Relaxed structures from a DFT study of Al(iPr-amd)(CH3)2 adsorbed on Al-terminated θ-CuAl2(001)

They can include metastable forms and reference structures, such as a clean host or a free molecule. Learned potentials proposed many of the starting structures, and made any amorphous part.

A slab (Al81C10Cu30H23N2), relaxed in rev-vdW-DF2 with the first 60 atoms held:
146
Lattice="13.5152 0 0 0 13.5152 0 0 0 25" pbc="T T F"
Al 2.275 0.068 6
Al 5.474 0.428 6
Al 13.447 2.275 6
Al 3.131 2.635 6
Al 7.681 2.771 6
Al 10.88 3.131 6
Al 5.338 4.978 6
Al 8.537 5.338 6
Al 13.087 5.474 6
Al 2.771 5.834 6
Al 10.744 7.681 6
Al 0.428 8.041 6
Al 4.978 8.177 6
Al 8.177 8.537 6
Al 2.635 10.384 6
Al 5.834 10.744 6
Al 10.384 10.88 6
Al 0.068 11.24 6
Al 8.041 13.087 6
Al 11.24 13.447 6
Cu 0 0 7.218
Cu 9.461 1.352 7.218
Cu 5.406 2.703 7.218
Cu 1.352 4.055 7.218
Cu 10.812 5.406 7.218
Cu 6.758 6.758 7.218
Cu 2.703 8.109 7.218
Cu 12.164 9.461 7.218
Cu 8.109 10.812 7.218
Cu 4.055 12.164 7.218
Al 3.987 0.924 8.435
Al 7.186 1.284 8.435
Al 11.736 1.419 8.435
Al 1.419 1.779 8.435
Al 9.393 3.627 8.435
Al 12.591 3.987 8.435
Al 3.627 4.122 8.435
Al 6.826 4.482 8.435
Al 1.284 6.33 8.435
Al 4.482 6.69 8.435
Al 9.033 6.826 8.435
Al 12.232 7.186 8.435
Al 6.69 9.033 8.435
Al 9.889 9.393 8.435
Al 0.924 9.529 8.435
Al 4.122 9.889 8.435
Al 12.096 11.736 8.435
Al 1.779 12.096 8.435
Al 6.33 12.232 8.435
Al 9.529 12.591 8.435
Cu 0 0 9.653
Cu 9.461 1.352 9.653
Cu 5.406 2.703 9.653
Cu 1.352 4.055 9.653
Cu 10.812 5.406 9.653
Cu 6.758 6.758 9.653
Cu 2.703 8.109 9.653
Cu 12.164 9.461 9.653
Cu 8.109 10.812 9.653
Cu 4.055 12.164 9.653
Al 2.276 0.091 10.798
Al 5.49 0.422 10.789
Al 13.404 2.272 10.774
Al 3.133 2.623 10.793
Al 7.705 2.791 10.81
Al 10.893 3.106 10.778
Al 5.319 4.984 10.817
Al 8.538 5.32 10.795
Al 13.087 5.479 10.845
Al 2.776 5.827 10.815
Al 10.729 7.681 10.792
Al 0.411 8.027 10.803
Al 4.973 8.177 10.814
Al 8.189 8.521 10.801
Al 2.593 10.388 10.802
Al 5.816 10.699 10.778
Al 10.39 10.965 10.833
Al 0.054 11.251 10.824
Al 8.038 13.091 10.776
Al 11.238 13.489 10.905
Cu 13.477 0.037 12.136
Cu 5.413 2.719 12.125
Cu 1.314 4.062 12.13
Cu 10.846 5.4 12.115
Cu 6.744 6.744 12.118
Cu 2.695 8.111 12.12
Cu 12.135 9.515 12.136
Cu 8.116 10.807 12.114
Cu 4.026 12.161 12.111
Cu 9.478 1.315 12.181
Al 7.137 1.238 13.031
Al 1.506 1.771 12.986
Al 12.493 3.71 13.008
Al 9.843 9.23 12.99
Al 1.731 12.037 13.039
Al 6.296 12.262 12.994
Al 3.971 0.933 13.093
Al 9.425 3.634 13.077
Al 3.606 4.142 13.09
Al 6.931 4.46 13.059
Al 1.22 6.361 13.087
Al 4.449 6.626 13.078
Al 9.018 6.759 13.122
Al 12.257 7.211 13.088
Al 6.629 9.027 13.06
Al 0.915 9.55 13.09
Al 4.152 9.879 13.077
Al 11.942 11.827 13.055
Al 9.104 12.685 13.37
Al 11.63 1.24 13.516
H 8.779 10.403 14.929
C 11.251 12.383 15.015
N 9.712 12.297 15.233
N 11.466 0.374 15.312
H 0.711 1.587 15.307
H 0.738 13.329 15.442
H 8.665 2.667 15.541
H 7.135 12.305 15.521
H 11.95 10.421 15.601
H 7.422 1.421 15.732
H 13.158 11.687 15.74
C 8.959 11.1 15.775
C 12.092 11.469 15.898
C 0.449 0.736 15.961
H 12.307 2.924 15.966
C 8.372 1.8 16.155
C 7.588 11.603 16.241
Al 9.743 0.389 16.344
C 12.49 0.789 16.354
H 6.898 10.755 16.359
H 10.402 9.631 16.574
C 12.164 2.219 16.8
H 1.071 0.832 16.865
C 9.564 10.254 16.901
H 11.879 11.557 16.975
H 12.356 0.126 17.222
H 8.126 2.191 17.158
H 11.132 2.336 17.165
H 8.774 9.568 17.241
H 7.666 12.117 17.212
H 12.836 2.515 17.62
H 9.873 10.859 17.763
C 10.018 13.498 18.275
H 10.778 12.748 18.544
H 9.066 13.151 18.715
H 10.274 0.905 18.825

A slab (Al81C10Cu30H23N2), relaxed in rev-vdW-DF2 with the first 60 atoms held:
146
Lattice="13.5152 0 0 0 13.5152 0 0 0 25" pbc="T T F"
Al 2.275 0.068 6
Al 5.474 0.428 6
Al 13.447 2.275 6
Al 3.131 2.635 6
Al 7.681 2.771 6
Al 10.88 3.131 6
Al 5.338 4.978 6
Al 8.537 5.338 6
Al 13.087 5.474 6
Al 2.771 5.834 6
Al 10.744 7.681 6
Al 0.428 8.041 6
Al 4.978 8.177 6
Al 8.177 8.537 6
Al 2.635 10.384 6
Al 5.834 10.744 6
Al 10.384 10.88 6
Al 0.068 11.24 6
Al 8.041 13.087 6
Al 11.24 13.447 6
Cu 0 0 7.218
Cu 9.461 1.352 7.218
Cu 5.406 2.703 7.218
Cu 1.352 4.055 7.218
Cu 10.812 5.406 7.218
Cu 6.758 6.758 7.218
Cu 2.703 8.109 7.218
Cu 12.164 9.461 7.218
Cu 8.109 10.812 7.218
Cu 4.055 12.164 7.218
Al 3.987 0.924 8.435
Al 7.186 1.284 8.435
Al 11.736 1.419 8.435
Al 1.419 1.779 8.435
Al 9.393 3.627 8.435
Al 12.591 3.987 8.435
Al 3.627 4.122 8.435
Al 6.826 4.482 8.435
Al 1.284 6.33 8.435
Al 4.482 6.69 8.435
Al 9.033 6.826 8.435
Al 12.232 7.186 8.435
Al 6.69 9.033 8.435
Al 9.889 9.393 8.435
Al 0.924 9.529 8.435
Al 4.122 9.889 8.435
Al 12.096 11.736 8.435
Al 1.779 12.096 8.435
Al 6.33 12.232 8.435
Al 9.529 12.591 8.435
Cu 0 0 9.653
Cu 9.461 1.352 9.653
Cu 5.406 2.703 9.653
Cu 1.352 4.055 9.653
Cu 10.812 5.406 9.653
Cu 6.758 6.758 9.653
Cu 2.703 8.109 9.653
Cu 12.164 9.461 9.653
Cu 8.109 10.812 9.653
Cu 4.055 12.164 9.653
Al 3.099 2.597 10.746
Al 2.586 10.428 10.739
Al 11.231 13.393 10.741
Al 2.247 0.061 10.797
Al 5.483 0.424 10.832
Al 13.48 2.264 10.838
Al 7.68 2.771 10.807
Al 10.929 3.109 10.783
Al 5.314 4.992 10.803
Al 8.529 5.311 10.808
Al 13.099 5.485 10.82
Al 2.77 5.831 10.817
Al 10.745 7.694 10.812
Al 4.98 8.212 10.802
Al 8.202 8.536 10.821
Al 5.828 10.743 10.816
Al 10.405 10.874 10.773
Al 0.041 11.278 10.849
Al 0.418 8.051 10.851
Al 8.04 13.071 10.855
Cu 13.501 0.004 12.077
Cu 9.451 1.294 12.11
Cu 5.38 2.688 12.128
Cu 10.812 5.391 12.125
Cu 6.764 6.764 12.126
Cu 2.682 8.121 12.128
Cu 4.024 12.204 12.132
Cu 1.357 3.961 12.193
Cu 12.209 9.544 12.191
Cu 8.139 10.82 12.15
Al 3.67 1.062 12.923
Al 1.075 9.829 12.945
Al 11.699 1.411 13.022
Al 9.342 3.596 13.048
Al 3.658 4.216 13.028
Al 9.911 12.435 12.996
Al 7.162 1.232 13.089
Al 12.557 3.896 13.055
Al 6.859 4.457 13.072
Al 1.228 6.312 13.084
Al 4.478 6.702 13.089
Al 9.059 6.871 13.07
Al 12.26 7.188 13.083
Al 6.597 9.076 13.057
Al 9.917 9.348 13.084
Al 4.096 9.929 13.081
Al 6.331 12.264 13.099
Al 1.853 12.392 13.387
Al 1.054 1.676 13.557
Al 12.501 11.843 13.594
H 10.264 1.174 15.056
H 13.014 9.334 15.311
C 1.186 12.915 15.301
N 0.895 0.934 15.433
H 3.24 2.808 15.382
N 13.264 12.284 15.427
H 0.956 3.67 15.707
H 11.017 10.691 15.788
H 3.722 1.175 15.886
C 10.913 1.363 15.925
H 1.129 9.803 15.854
H 11.025 2.458 16.013
C 0.067 9.805 16.131
Al 12.667 0.471 16.239
C 3.131 2.052 16.178
H 2.302 11.317 16.236
H 3.148 12.852 16.203
C 2.159 12.399 16.354
C 1.656 1.748 16.461
C 13.033 11.196 16.457
C 0.921 3.08 16.64
C 11.524 11.069 16.693
H 10.323 1.033 16.803
H 13.381 2.95 16.922
H 13.469 9.16 17.018
H 11.051 12.023 16.966
H 3.583 2.475 17.09
H 1.608 1.203 17.416
H 1.407 3.674 17.428
H 13.494 11.53 17.399
H 1.859 12.587 17.398
H 11.331 10.354 17.507
C 12.838 0.397 18.228
H 12.776 1.416 18.649
H 0.232 13.455 18.65
H 11.984 13.363 18.659

A slab (Al81C10Cu30H23N2), relaxed in rev-vdW-DF2 with the first 60 atoms held:
146
Lattice="13.5152 0 0 0 13.5152 0 0 0 25" pbc="T T F"
Al 2.275 0.068 6
Al 5.474 0.428 6
Al 13.447 2.275 6
Al 3.131 2.635 6
Al 7.681 2.771 6
Al 10.88 3.131 6
Al 5.338 4.978 6
Al 8.537 5.338 6
Al 13.087 5.474 6
Al 2.771 5.834 6
Al 10.744 7.681 6
Al 0.428 8.041 6
Al 4.978 8.177 6
Al 8.177 8.537 6
Al 2.635 10.384 6
Al 5.834 10.744 6
Al 10.384 10.88 6
Al 0.068 11.24 6
Al 8.041 13.087 6
Al 11.24 13.447 6
Cu 0 0 7.218
Cu 9.461 1.352 7.218
Cu 5.406 2.703 7.218
Cu 1.352 4.055 7.218
Cu 10.812 5.406 7.218
Cu 6.758 6.758 7.218
Cu 2.703 8.109 7.218
Cu 12.164 9.461 7.218
Cu 8.109 10.812 7.218
Cu 4.055 12.164 7.218
Al 3.987 0.924 8.435
Al 7.186 1.284 8.435
Al 11.736 1.419 8.435
Al 1.419 1.779 8.435
Al 9.393 3.627 8.435
Al 12.591 3.987 8.435
Al 3.627 4.122 8.435
Al 6.826 4.482 8.435
Al 1.284 6.33 8.435
Al 4.482 6.69 8.435
Al 9.033 6.826 8.435
Al 12.232 7.186 8.435
Al 6.69 9.033 8.435
Al 9.889 9.393 8.435
Al 0.924 9.529 8.435
Al 4.122 9.889 8.435
Al 12.096 11.736 8.435
Al 1.779 12.096 8.435
Al 6.33 12.232 8.435
Al 9.529 12.591 8.435
Cu 0 0 9.653
Cu 9.461 1.352 9.653
Cu 5.406 2.703 9.653
Cu 1.352 4.055 9.653
Cu 10.812 5.406 9.653
Cu 6.758 6.758 9.653
Cu 2.703 8.109 9.653
Cu 12.164 9.461 9.653
Cu 8.109 10.812 9.653
Cu 4.055 12.164 9.653
Al 2.291 0.079 10.81
Al 5.49 0.422 10.793
Al 13.424 2.289 10.816
Al 3.129 2.619 10.813
Al 7.688 2.799 10.811
Al 10.89 3.138 10.811
Al 5.326 4.991 10.803
Al 8.533 5.346 10.833
Al 13.095 5.488 10.79
Al 2.786 5.826 10.796
Al 10.675 7.72 10.793
Al 0.428 8.023 10.796
Al 5.011 8.205 10.774
Al 2.647 10.386 10.838
Al 5.853 10.72 10.785
Al 10.376 10.866 10.806
Al 0.106 11.226 10.78
Al 8.014 13.088 10.804
Al 11.231 13.418 10.802
Al 8.152 8.56 10.876
Cu 0.003 0.025 12.118
Cu 9.452 1.365 12.122
Cu 5.402 2.71 12.118
Cu 1.351 4.044 12.121
Cu 10.781 5.449 12.132
Cu 6.778 6.784 12.117
Cu 2.725 8.129 12.115
Cu 12.119 9.444 12.136
Cu 4.054 12.135 12.124
Cu 8.126 10.769 12.191
Al 4.477 6.655 13.025
Al 9.101 7.065 13.021
Al 12.362 7.136 12.972
Al 0.946 9.585 13.04
Al 4.389 9.808 12.994
Al 12.112 11.767 13.035
Al 9.591 12.625 13.039
Al 3.994 0.902 13.095
Al 7.152 1.228 13.068
Al 11.747 1.503 13.074
Al 1.511 1.755 13.065
Al 9.347 3.656 13.086
Al 12.573 3.993 13.092
Al 3.642 4.178 13.078
Al 6.863 4.482 13.073
Al 1.32 6.324 13.105
Al 1.758 12.067 13.089
Al 6.326 12.26 13.055
Al 6.863 8.952 13.432
Al 10.06 9.885 13.5
H 5.959 6.938 14.999
C 8.984 7.883 15.008
H 12.708 9.223 15.188
N 7.531 8.349 15.267
N 9.745 9.208 15.312
H 8.942 5.795 15.581
H 10.534 6.521 15.622
H 12.14 7.591 15.613
H 6.393 11.634 15.644
H 8.014 12.348 15.567
H 5.145 9.289 15.718
C 6.417 7.499 15.844
C 9.478 6.716 15.851
H 11.5 11.271 15.884
C 12.206 8.629 15.966
C 7.383 11.646 16.138
C 10.859 9.239 16.344
C 5.355 8.455 16.404
Al 8.149 9.839 16.361
H 7.244 5.565 16.524
H 4.412 7.91 16.561
C 11.092 10.701 16.736
C 6.718 6.443 16.914
H 9.379 6.867 16.938
H 12.857 8.624 16.856
H 10.176 11.215 17.067
H 7.222 12.098 17.132
H 10.491 8.704 17.233
H 5.747 6.09 17.294
H 5.672 8.867 17.375
H 11.817 10.756 17.561
H 7.277 6.856 17.764
C 8.316 9.388 18.294
H 8.688 8.384 18.553
H 7.33 9.491 18.78
H 8.973 10.111 18.805

A slab (Al81C10Cu30H23N2), relaxed in rev-vdW-DF2 with the first 60 atoms held:
146
Lattice="13.5152 0 0 0 13.5152 0 0 0 25" pbc="T T F"
Al 2.275 0.068 6
Al 5.474 0.428 6
Al 13.447 2.275 6
Al 3.131 2.635 6
Al 7.681 2.771 6
Al 10.88 3.131 6
Al 5.338 4.978 6
Al 8.537 5.338 6
Al 13.087 5.474 6
Al 2.771 5.834 6
Al 10.744 7.681 6
Al 0.428 8.041 6
Al 4.978 8.177 6
Al 8.177 8.537 6
Al 2.635 10.384 6
Al 5.834 10.744 6
Al 10.384 10.88 6
Al 0.068 11.24 6
Al 8.041 13.087 6
Al 11.24 13.447 6
Cu 0 0 7.218
Cu 9.461 1.352 7.218
Cu 5.406 2.703 7.218
Cu 1.352 4.055 7.218
Cu 10.812 5.406 7.218
Cu 6.758 6.758 7.218
Cu 2.703 8.109 7.218
Cu 12.164 9.461 7.218
Cu 8.109 10.812 7.218
Cu 4.055 12.164 7.218
Al 3.987 0.924 8.435
Al 7.186 1.284 8.435
Al 11.736 1.419 8.435
Al 1.419 1.779 8.435
Al 9.393 3.627 8.435
Al 12.591 3.987 8.435
Al 3.627 4.122 8.435
Al 6.826 4.482 8.435
Al 1.284 6.33 8.435
Al 4.482 6.69 8.435
Al 9.033 6.826 8.435
Al 12.232 7.186 8.435
Al 6.69 9.033 8.435
Al 9.889 9.393 8.435
Al 0.924 9.529 8.435
Al 4.122 9.889 8.435
Al 12.096 11.736 8.435
Al 1.779 12.096 8.435
Al 6.33 12.232 8.435
Al 9.529 12.591 8.435
Cu 0 0 9.653
Cu 9.461 1.352 9.653
Cu 5.406 2.703 9.653
Cu 1.352 4.055 9.653
Cu 10.812 5.406 9.653
Cu 6.758 6.758 9.653
Cu 2.703 8.109 9.653
Cu 12.164 9.461 9.653
Cu 8.109 10.812 9.653
Cu 4.055 12.164 9.653
Al 5.511 0.391 10.747
Al 2.272 0.091 10.798
Al 13.401 2.274 10.759
Al 3.113 2.623 10.794
Al 7.692 2.795 10.825
Al 10.874 3.106 10.809
Al 5.304 4.997 10.785
Al 8.527 5.339 10.79
Al 13.086 5.47 10.845
Al 2.773 5.828 10.812
Al 10.731 7.684 10.803
Al 0.424 8.012 10.8
Al 4.982 8.204 10.813
Al 8.202 8.539 10.812
Al 2.607 10.378 10.794
Al 5.831 10.728 10.787
Al 10.401 10.95 10.757
Al 0.078 11.232 10.809
Al 8.087 13.082 10.866
Al 11.228 13.511 10.881
Cu 5.384 2.732 12.103
Cu 1.314 4.055 12.121
Cu 10.85 5.402 12.121
Cu 6.756 6.799 12.114
Cu 2.714 8.103 12.122
Cu 12.17 9.46 12.103
Cu 8.145 10.831 12.136
Cu 4.034 12.168 12.094
Cu 13.504 13.497 12.122
Cu 9.471 1.364 12.347
Al 6.99 1.14 12.948
Al 3.928 0.946 13.042
Al 1.433 1.772 13.038
Al 12.495 3.68 12.994
Al 9.284 3.771 13.026
Al 11.897 11.748 12.955
Al 1.77 12.002 13.028
Al 3.595 4.142 13.091
Al 6.789 4.534 13.078
Al 1.24 6.345 13.088
Al 4.469 6.616 13.063
Al 9.055 6.849 13.086
Al 12.275 7.193 13.089
Al 6.649 9.078 13.079
Al 9.896 9.346 13.057
Al 0.926 9.527 13.098
Al 4.154 9.895 13.076
Al 6.282 12.162 13.083
Al 9.427 12.575 13.372
Al 11.824 1.143 13.559
Al 9.02 1.322 14.877
H 13.252 12.743 14.959
H 11.033 4.755 15.373
N 12.037 0.768 15.515
H 9.493 11.762 15.476
C 9.012 12.754 15.549
H 6.462 1.021 15.61
H 6.865 2.751 15.637
C 7.271 1.743 15.805
H 7.958 12.581 15.809
H 1.113 1.284 15.908
C 13.052 13.268 15.911
N 10.312 2.192 16.034
H 1.696 13.128 16.018
H 8.938 3.709 16.078
C 0.905 0.301 16.356
C 11.451 1.575 16.401
C 10.803 4.633 16.442
H 11.615 11.722 16.444
H 9.523 13.193 16.427
C 9.841 3.462 16.662
H 10.33 5.565 16.792
H 7.511 1.653 16.88
C 12.507 12.205 16.866
H 11.753 4.52 16.983
H 13.272 11.427 17.014
H 1.008 0.389 17.448
C 12.003 1.784 17.79
H 12.945 1.263 17.946
H 12.248 12.614 17.854
H 12.174 2.851 17.974
C 9.386 3.366 18.129
H 8.89 2.409 18.341
H 8.659 4.168 18.328
H 11.276 1.437 18.538
H 10.214 3.493 18.838
